Relaxed point defects in SnCa3Te4 (I4/mmm)

Each is one defect in a periodic cell, named by the atoms that it adds and removes. Nearby atoms may have rearranged, and its site needn't be the most stable one. Unless it was free, the lattice is the bulk crystal's, which may come from another functional.

One interstitial H atom (Ca18HSn6Te24, charge +1), relaxed in r2SCAN+rVV10:
49
Lattice="3.1725 -9.5176 -6.3706 3.1725 9.5176 -6.3706 9.5176 -3.1725 6.3706" pbc="T T T"
Te 6.35 0.002 -9.588
Ca 6.34 -3.177 -9.513
Ca 6.338 3.189 -9.516
Ca 6.373 -6.331 -6.365
Te 9.507 -6.349 -6.368
Te 6.343 -3.15 -6.359
Sn 9.522 -3.172 -6.367
Te 12.721 -3.177 -6.381
Sn 3.201 -2.999 -6.365
Ca 6.374 0.006 -6.378
Te 9.517 0.005 -6.374
Ca 12.645 0.006 -6.376
Sn 3.181 3.114 -6.372
Te 6.339 3.17 -6.365
H 3.228 -7.938 -6.349
Ca 6.35 -9.512 -3.19
Te 9.528 -9.517 -3.176
Te 6.323 -6.338 -3.197
Ca 9.505 -6.342 -3.182
Te 12.681 -6.327 -3.189
Te 3.179 -3.153 -3.181
Ca 6.355 -3.165 -3.18
Te 9.533 -3.17 -3.168
Ca 12.689 -3.165 -3.223
Te 6.322 0.004 -3.201
Ca 9.502 0 -3.185
Te 12.678 -0.003 -3.19
Te 3.174 3.172 -3.18
Ca 6.352 3.175 -3.184
Te 9.534 3.174 -3.172
Te 6.322 6.347 -3.197
Ca 9.501 6.346 -3.182
Ca 3.165 0.009 -3.141
Te 12.673 -9.268 -0.001
Sn 6.356 -6.342 0.002
Te 9.532 -6.334 -0.007
Ca 3.204 -3.172 0.005
Te 6.341 -3.173 0.007
Ca 9.483 -3.174 0.009
Te 12.684 -3.155 0.004
Te 3.11 -0.002 0.009
Sn 6.339 -0.007 -0.001
Te 9.497 -0.004 -0.005
Te 12.685 3.044 -0.002
Ca 9.474 3.166 -0.002
Sn 12.671 5.983 -0.004
Ca 9.519 -6.352 3.141
Ca 9.513 0.018 3.144
Te 9.503 -3.169 3.223

One interstitial H atom (Ca18HSn6Te24, charge -1), loosely relaxed in r2SCAN+rVV10:
49
Lattice="3.1725 -9.5176 -6.3706 3.1725 9.5176 -6.3706 9.5176 -3.1725 6.3706" pbc="T T T"
Ca 6.314 -3.291 -9.538
Te 6.195 -0.186 -9.374
Te 6.301 -3.289 -6.354
Sn 9.565 -3.175 -6.411
Te 12.666 -3.153 -6.383
Te 9.467 -0.005 -6.437
Ca 12.603 0.004 -6.407
Te 6.361 3.09 -6.426
Sn 3.221 3.264 -6.383
Ca 6.329 6.228 -6.411
Te 3.174 6.398 -6.356
Ca 6.178 -6.526 -6.253
Ca 6.31 -0.089 -6.302
Sn 3.541 -9.159 -6.025
H 4.665 -8.054 -4.843
Ca 6.167 -9.422 -3.36
Ca 3.276 -6.541 -3.354
Ca 3.129 -0.068 -3.254
Te 9.439 -9.516 -3.219
Te 12.651 -6.365 -3.232
Ca 9.527 -6.347 -3.191
Te 3.18 -3.272 -3.226
Ca 6.335 -3.159 -3.192
Te 9.502 -3.162 -3.189
Ca 12.618 -3.179 -3.217
Te 6.338 -0.001 -3.192
Ca 9.532 0 -3.237
Te 12.708 -0.002 -3.221
Te 3.155 3.098 -3.151
Ca 6.322 3.171 -3.212
Te 9.515 3.168 -3.164
Ca 9.506 6.35 -3.173
Te 6.31 6.352 -3.228
Te 6.411 -6.279 -3.093
Te 12.551 -9.328 -0.148
Te 3.361 -0.173 -0.14
Te 9.554 0.029 -0.056
Sn 6.365 -6.338 0.024
Te 9.499 -6.331 -0.001
Sn 12.694 -6.243 -0.02
Te 6.339 -3.186 0.004
Ca 9.499 -3.167 0.013
Te 12.662 -3.126 -0.029
Sn 6.434 0.008 -0.003
Te 6.293 3.158 -0.017
Ca 9.511 3.209 -0.01
Ca 9.469 -0.028 3.103
Ca 9.521 -6.332 3.197
Te 9.489 -3.174 3.165

One interstitial H atom (Ca18HSn6Te24, atomic moments summing to 0.6 μB), loosely relaxed in r2SCAN+rVV10:
49
Lattice="3.1725 -9.5176 -6.3706 3.1725 9.5176 -6.3706 9.5176 -3.1725 6.3706" pbc="T T T"
Ca 6.298 -3.139 -9.552
Te 6.324 0.032 -9.581
Ca 6.31 3.203 -9.552
Ca 6.312 -6.312 -6.369
Te 9.489 -6.318 -6.366
Sn 9.399 -3.154 -6.365
Te 6.235 -3.142 -6.371
Te 12.432 -3.137 -6.37
Sn 15.5 -3.134 -6.368
Ca 6.304 0.031 -6.383
Te 9.462 0.023 -6.379
Ca 12.638 0.043 -6.372
Te 6.343 3.2 -6.37
Ca 6.338 -9.488 -3.185
Te 9.519 -9.491 -3.173
Te 6.297 -6.317 -3.201
Ca 9.474 -6.317 -3.18
Te 12.639 -6.314 -3.196
Te 3.149 -3.141 -3.171
Ca 6.312 -3.139 -3.186
Te 9.484 -3.143 -3.166
Ca 12.645 -3.14 -3.176
Ca 3.158 0.031 -3.179
Te 6.325 0.032 -3.203
Ca 9.492 0.027 -3.186
Te 12.651 0.032 -3.198
Te 3.16 3.202 -3.17
Ca 6.325 3.204 -3.184
Te 9.502 3.202 -3.171
Te 6.287 6.376 -3.197
Ca 9.467 6.374 -3.191
Te 12.63 -9.5 0.006
Sn 6.322 -6.323 0
Te 9.473 -6.314 0.001
Sn 12.64 -6.314 0.002
Ca 3.155 -3.152 0.002
Ca 9.491 -3.151 0.015
Te 6.339 -3.147 0.003
Te 12.659 -3.128 0.01
Te 3.472 0.02 0.004
Sn 6.462 0.028 -0.004
Te 9.594 0.022 0.008
H 1.491 0.148 -0.02
Sn 12.684 0.051 -0.002
Ca 9.479 3.196 0.003
Te 12.656 3.249 0.001
Ca 9.492 -6.31 3.183
Te 9.477 -3.14 3.213
Ca 9.505 0.03 3.197
